Relaxed crystal structures

MgNiPt2O6 (Cmmm), relaxed in r2SCAN+U:
{"group": "Cmmm", "cell": {"a": 6.905, "b": 9.739, "c": 3.147}, "sites": [["Mg", "2a", 0, 0, 0], ["Ni", "2b", 0.5, 0, 0], ["Pt", "4f", 0.25, 0.25, 0.5], ["O", "4j", 0, 0.1437, 0.5], ["O", "8p", 0.1988, 0.3744, 0]]}

NaNi3O6 (Cm), relaxed in r2SCAN+U:
{"group": "Cm", "cell": {"a": 4.897, "b": 8.292, "c": 5.895, "beta": 105.94}, "sites": [["Ni", "2a", 0, 0, 0], ["Ni", "4b", 0.0036, 0.3342, 0.0087], ["Na", "2a", 0.1647, 0, 0.5071], ["O", "2a", 0.4184, 0, 0.1865], ["O", "4b", 0.3902, 0.3345, 0.1747], ["O", "2a", 0.5801, 0, 0.8277], ["O", "4b", 0.6206, 0.3317, 0.8376]]}

NaNiMn2O6 (C2/m), relaxed in r2SCAN+U:
{"group": "C2/m", "cell": {"a": 5.016, "b": 8.448, "c": 5.947, "beta": 108.78}, "sites": [["Ni", "2a", 0, 0, 0], ["Mn", "4g", 0, 0.3346, 0], ["Na", "2d", 0, 0.5, 0.5], ["O", "4i", 0.7088, 0, 0.1836], ["O", "8j", 0.2327, 0.1648, 0.1709]]}

NaNi2MnO6 (C2), relaxed in r2SCAN+U:
{"group": "C2", "cell": {"a": 4.957, "b": 8.381, "c": 5.926, "beta": 107.9}, "sites": [["Ni", "2a", 0, 0, 0], ["Mn", "2a", 0, 0.3353, 0], ["Ni", "2a", 0, 0.6666, 0], ["Na", "2b", 0, 0.5079, 0.5], ["O", "4c", 0.7054, 0.0028, 0.1827], ["O", "4c", 0.2358, 0.1655, 0.1688], ["O", "4c", 0.2299, 0.8337, 0.1708]]}

Mg2Ni3O8 (C2/m), relaxed in r2SCAN+U:
{"group": "C2/m", "cell": {"a": 9.95, "b": 5.584, "c": 4.742, "beta": 108.07}, "sites": [["Ni", "2c", 0, 0, 0.5], ["Ni", "4g", 0, 0.2544, 0], ["Mg", "4i", 0.7196, 0, 0.6439], ["O", "8j", 0.1122, 0.2264, 0.3911], ["O", "4i", 0.1029, 0, 0.9021], ["O", "4i", 0.6082, 0, 0.936]]}

Mg2Ni3O8 (R-3m), no spin, relaxed in r2SCAN+U:
{"group": "R-3m", "cell": {"a": 5.551, "c": 14.111}, "sites": [["Ni", "9e", 0.5, 0, 0], ["Mg", "6c", 0, 0, 0.1496], ["O", "6c", 0, 0, 0.4003], ["O", "18h", 0.8198, 0.1802, 0.0742]]}

Mg2Ni3O8 (R-3m), no spin, relaxed in r2SCAN+U:
{"group": "R-3m", "cell": {"a": 5.652, "c": 14.596}, "sites": [["Ni", "9e", 0.5, 0, 0], ["Mg", "3a", 0, 0, 0], ["Mg", "3b", 0, 0, 0.5], ["O", "6c", 0, 0, 0.2687], ["O", "18h", 0.1793, 0.8207, 0.069]]}

Mg2Ni3O8 (P2/m), relaxed in r2SCAN+U:
{"group": "P2/m", "cell": {"a": 4.904, "b": 5.557, "c": 5.17, "beta": 108.9}, "sites": [["Mg", "1a", 0, 0, 0], ["Mg", "1g", 0.5, 0, 0.5], ["Ni", "1b", 0, 0.5, 0], ["Ni", "2j", 0.5, 0.2539, 0], ["O", "4o", 0.2526, 0.2596, 0.2053], ["O", "2n", 0.7357, 0.5, 0.1945], ["O", "2m", 0.7069, 0, 0.2128]]}

Mg2Ni3O8 (R3m), no spin, relaxed in r2SCAN+U:
{"group": "R3m", "cell": {"a": 5.65, "c": 14.425}, "sites": [["Ni", "9b", 0.5023, 0.4977, 0], ["Mg", "3a", 0, 0, 0.1206], ["Mg", "3a", 0, 0, 0.5014], ["O", "3a", 0, 0, 0.2649], ["O", "3a", 0, 0, 0.7319], ["O", "9b", 0.1823, 0.8177, 0.0733], ["O", "9b", 0.819, 0.181, 0.9316]]}

K2Ni3O6(O2) (P-1), relaxed in r2SCAN+U:
{"group": "P-1", "cell": {"a": 4.913, "b": 4.81, "c": 9.301, "alpha": 91.49, "beta": 93.62, "gamma": 120.76}, "sites": [["Ni", "1a", 0, 0, 0], ["Ni", "2i", 0.3341, 0.6683, 0], ["K", "2i", 0.7554, 0.0504, 0.3444], ["O", "2i", 0.3802, 0.0165, 0.1098], ["O", "2i", 0.0163, 0.3513, 0.1032], ["O", "2i", 0.6818, 0.681, 0.1029], ["O", "2i", 0.6361, 0.5012, 0.5008]]}

NaNiO3 (P2/m), relaxed in r2SCAN+U:
{"group": "P2/m", "cell": {"a": 4.96, "b": 2.846, "c": 9.427, "beta": 107.53}, "sites": [["Ni", "1a", 0, 0, 0], ["Ni", "1e", 0.5, 0.5, 0], ["Na", "2m", 0.857, 0, 0.299], ["O", "2m", 0.4273, 0, 0.1134], ["O", "2n", 0.8842, 0.5, 0.1047], ["O", "2n", 0.1323, 0.5, 0.4961]]}

Na2Ni3O6(O2) (P-1), relaxed in r2SCAN+U:
{"group": "P-1", "cell": {"a": 4.899, "b": 4.825, "c": 8.219, "alpha": 97.67, "beta": 92.13, "gamma": 120.7}, "sites": [["Ni", "1a", 0, 0, 0], ["Ni", "2i", 0.3335, 0.6672, 0], ["Na", "2i", 0.763, 0.1154, 0.3353], ["O", "2i", 0.3893, 0.0432, 0.1259], ["O", "2i", 0.0237, 0.3822, 0.1206], ["O", "2i", 0.6867, 0.7039, 0.1201], ["O", "2i", 0.5808, 0.4328, 0.5164]]}
